Relaxed surfaces of Cs5SiAs2Bi (P21/m)

Miller indices refer to the conventional cell with roughly a = 9.6 Å, b = 6.0 Å, c = 13.9 Å, beta = 101.1°. A slab's termination, or an adsorbate's site, needn't be the most stable one. Unless it was free, the lattice is the bulk crystal's, which may come from another functional.

A (101) slab (8 As, 4 Bi, 20 Cs and 4 Si atoms), relaxed in r2SCAN:
36
Lattice="5.9299 0 0 0 18.4082 0 0 0 29.5528" pbc="T T F"
Cs 4.447 4.984 7.757
Cs 1.482 10.683 8.521
As 4.447 8.28 8.923
Cs 4.447 1.033 8.974
As 1.482 3.321 9.489
Cs 4.447 15.481 10.054
Cs 1.482 6.891 10.596
Si 4.447 9.313 10.925
Bi 4.447 11.983 10.975
Bi 1.482 17.83 11.152
Si 1.482 2.079 11.413
Cs 4.447 4.561 11.741
As 4.447 8.194 12.921
Cs 1.482 10.375 12.984
As 1.482 2.978 13.517
Cs 1.482 14.669 13.526
Cs 4.447 0.389 13.595
Cs 1.482 6.766 14.527
Cs 4.447 11.642 15.026
Cs 4.447 3.739 16.026
As 4.447 15.43 16.036
Cs 1.482 18.019 15.958
Cs 4.447 8.033 16.569
As 1.482 10.215 16.632
Cs 1.482 13.848 17.812
Si 4.447 16.329 18.139
Bi 4.447 0.578 18.401
Bi 1.482 6.425 18.578
Si 1.482 9.095 18.628
Cs 4.447 11.517 18.957
Cs 1.482 2.927 19.499
As 4.447 15.087 20.064
As 1.482 10.128 20.63
Cs 1.482 17.375 20.579
Cs 4.447 7.726 21.032
Cs 1.482 13.424 21.796

A (10-1) slab (8 As, 4 Bi, 20 Cs and 4 Si atoms), relaxed in r2SCAN:
36
Lattice="5.9299 0 0 0 15.4358 0 0 0 32.7727" pbc="T T F"
Cs 1.482 7.116 8.638
Cs 1.482 11.227 8.568
Cs 1.482 3.04 9.668
As 4.447 9.273 9.796
As 4.447 5.278 10.383
Bi 1.482 14.472 10.46
Si 4.447 7.447 11.159
Cs 4.447 1.37 11.327
Cs 4.447 12.501 12.119
Cs 1.482 9.988 12.44
Cs 1.482 5.499 12.625
Si 1.482 15.03 13.029
As 1.482 1.844 13.537
Bi 4.447 7.822 13.803
Cs 4.447 3.883 14.448
As 1.482 13.365 14.597
Cs 4.447 0.074 15.439
Cs 4.447 11.005 16.091
Cs 1.482 6.804 16.681
Cs 1.482 2.299 17.334
As 4.447 4.444 18.176
Cs 1.482 13.926 18.325
Bi 1.482 9.987 18.97
As 4.447 0.529 19.236
Si 4.447 2.779 19.744
Cs 4.447 12.31 20.147
Cs 4.447 7.822 20.332
Cs 1.482 5.308 20.654
Cs 1.482 1.003 21.445
Si 1.482 10.362 21.614
Bi 4.447 3.337 22.313
As 1.482 12.531 22.39
As 1.482 8.536 22.976
Cs 4.447 14.769 23.105
Cs 4.447 10.694 24.134
Cs 4.447 6.582 24.205

A (100) slab (8 As, 4 Bi, 20 Cs and 4 Si atoms), relaxed in r2SCAN:
36
Lattice="5.9299 0 0 0 14.0073 0 0 0 33.8604" pbc="T T F"
Cs 4.447 3.603 7.923
Bi 1.482 1.41 9.061
Cs 4.447 7.589 9.328
Cs 1.482 11.747 9.368
As 1.482 5.541 9.936
Si 1.482 3.383 10.764
Cs 4.447 0.839 11.531
As 4.447 10.866 11.503
Cs 1.482 8.574 12.144
Cs 4.447 5.103 12.297
As 1.482 2.938 13.018
Cs 1.482 13.08 13.146
Si 4.447 10.367 13.739
As 4.447 8.216 14.537
Cs 1.482 5.946 15.128
Cs 4.447 2.218 15.509
Bi 4.447 12.303 15.55
Cs 1.482 9.739 16.177
Cs 4.447 6.064 17.683
Bi 1.482 3.5 18.31
Cs 1.482 13.585 18.352
Cs 4.447 9.856 18.732
As 1.482 7.586 19.323
Si 1.482 5.436 20.122
Cs 4.447 2.723 20.714
As 4.447 12.865 20.842
Cs 1.482 10.7 21.564
Cs 4.447 7.228 21.717
Cs 1.482 0.957 22.329
As 1.482 4.936 22.357
Si 4.447 12.42 23.096
As 4.447 10.262 23.924
Cs 4.447 4.055 24.492
Cs 1.482 8.214 24.532
Bi 4.447 0.386 24.8
Cs 1.482 12.2 25.937
